Relaxed surfaces of WLi4ZnO6 (C2/m)

Miller indices refer to the conventional cell with roughly a = 5.1 Å, b = 8.8 Å, c = 5.1 Å, beta = 108.2°. A slab's termination, or an adsorbate's site, needn't be the most stable one. Unless it was free, the lattice is the bulk crystal's, which may come from another functional.

A (010) slab (12 Li, 18 O, 3 W and 3 Zn atoms), relaxed in r2SCAN:
36
Lattice="4.9899 0 0 -1.4862 4.785 0 0 0 26.8057" pbc="T T F"
Li 2.495 0 7.619
O 0.819 1.112 7.594
Li -0.743 2.392 7.607
O 2.684 3.673 7.594
W 0 0 8.88
O 3.448 1.151 8.887
O 0.056 3.634 8.887
Zn 1.752 2.392 8.967
O 0.822 1.085 10.306
O 2.682 3.7 10.306
Li -0.743 2.392 10.486
Li 2.495 0 10.555
Li 1.752 2.392 11.832
Li 0 0 11.851
O 3.417 1.297 12.033
O 0.087 3.488 12.033
Zn 2.495 0 13.403
O 0.782 1.249 13.403
W -0.743 2.392 13.403
O 2.722 3.536 13.403
O 3.417 1.297 14.773
O 0.087 3.488 14.773
Li 0 0 14.955
Li 1.752 2.392 14.974
Li 2.495 0 16.251
Li -0.743 2.392 16.32
O 0.822 1.085 16.5
O 2.682 3.7 16.5
Zn 1.752 2.392 17.839
W 0 0 17.925
O 3.448 1.151 17.918
O 0.056 3.634 17.918
Li 2.495 0 19.187
O 0.819 1.112 19.211
Li -0.743 2.392 19.199
O 2.684 3.673 19.211

A (11-1) slab (12 Li, 18 O, 3 W and 3 Zn atoms), relaxed in r2SCAN:
36
Lattice="5.1201 0 0 -1.7274 5.6734 0 0 0 25.5608" pbc="T T F"
O 3.659 2.684 7.427
Li 0.15 1.807 7.967
Li -0.499 4.354 8.046
O 1.837 0.76 8.427
O 1.151 3.437 8.492
W 2.686 2.374 8.917
Zn 1.861 5.2 9.339
O 4.278 1.368 9.618
O 3.509 4.095 9.625
Li 0.961 0.387 10.309
Li 0.155 3.126 10.355
O 1.961 2.168 10.782
O 0.945 4.955 11.043
Li 2.807 3.88 11.55
Li 3.606 1.244 11.553
O 0.367 0.022 12.213
O -0.577 3.052 12.235
Zn 1.081 1.906 12.78
W 0.217 4.743 12.78
O 2.739 0.76 13.326
O 1.794 3.79 13.348
Li 3.676 2.568 14.008
Li 2.747 5.605 14.011
O -0.511 4.53 14.518
O 0.2 1.645 14.779
Li 2.007 0.687 15.206
Li 1.2 3.425 15.251
O 3.003 2.444 15.943
O 2.045 5.391 15.936
Zn 3.693 4.286 16.222
W 4.596 1.438 16.644
O 1.01 0.376 17.069
O 0.324 3.053 17.134
Li 0.933 5.131 17.514
Li 2.011 2.005 17.594
O 3.622 1.128 18.134

A (131) slab (20 Li, 30 O, 5 W and 5 Zn atoms), relaxed in r2SCAN:
60
Lattice="6.6105 0 0 -2.4287 7.6771 0 0 0 23.469" pbc="T T F"
O 5.46 3.469 6.948
O 6.416 0.182 6.957
Zn -1.806 5.981 7.328
Li 2.215 0.608 7.387
Li 3.424 3.142 7.425
Li 0.626 4.546 7.401
O 0.006 6.359 7.411
Li 1.943 6.992 7.383
O 1.224 2.404 7.47
O 4.123 1.296 7.576
W -0.547 1.878 7.588
O 3.009 5.162 7.633
O -0.567 1.924 9.43
Li 0.033 6.314 9.392
Zn 3.939 1.212 9.556
Li 1.443 2.546 9.581
O 3.427 3.285 9.598
O 1.018 4.527 9.56
W 2.848 5.115 9.553
O 2.309 6.94 9.595
O 4.68 5.665 9.693
O 1.979 0.581 9.809
Li -1.197 3.845 9.922
Li -2.378 7.608 9.851
O 2.787 5.112 11.553
W 2.05 0.622 11.735
O 3.913 1.191 11.661
O 1.481 2.442 11.697
Li 3.466 3.2 11.724
Zn 0.836 4.46 11.735
Li -1.795 5.721 11.745
Li 2.259 7.023 11.67
O 0.187 0.052 11.808
Li -0.588 1.898 11.799
O 0.191 6.479 11.772
O -1.115 3.809 11.916
Li 2.868 5.075 13.547
Li 4.05 1.312 13.618
O 2.121 0.662 13.66
O 3.602 3.256 13.776
Zn 0.161 0.031 13.913
O 5.973 1.98 13.874
W -1.177 3.805 13.916
O 0.653 4.394 13.909
O -1.755 5.635 13.871
Li 0.228 6.374 13.888
O 2.239 6.997 14.039
Li 1.638 2.607 14.077
O 5.273 3.758 15.836
W 2.218 7.043 15.881
O 4.158 7.624 15.893
Li -1.753 5.779 16.044
O 0.448 6.517 15.999
Li 1.885 0.635 16.082
Li -0.272 1.929 16.086
O 1.665 2.562 16.058
Zn 3.477 2.939 16.141
Li 1.046 4.375 16.068
O 4.295 1.062 16.512
O 2.822 5.452 16.521
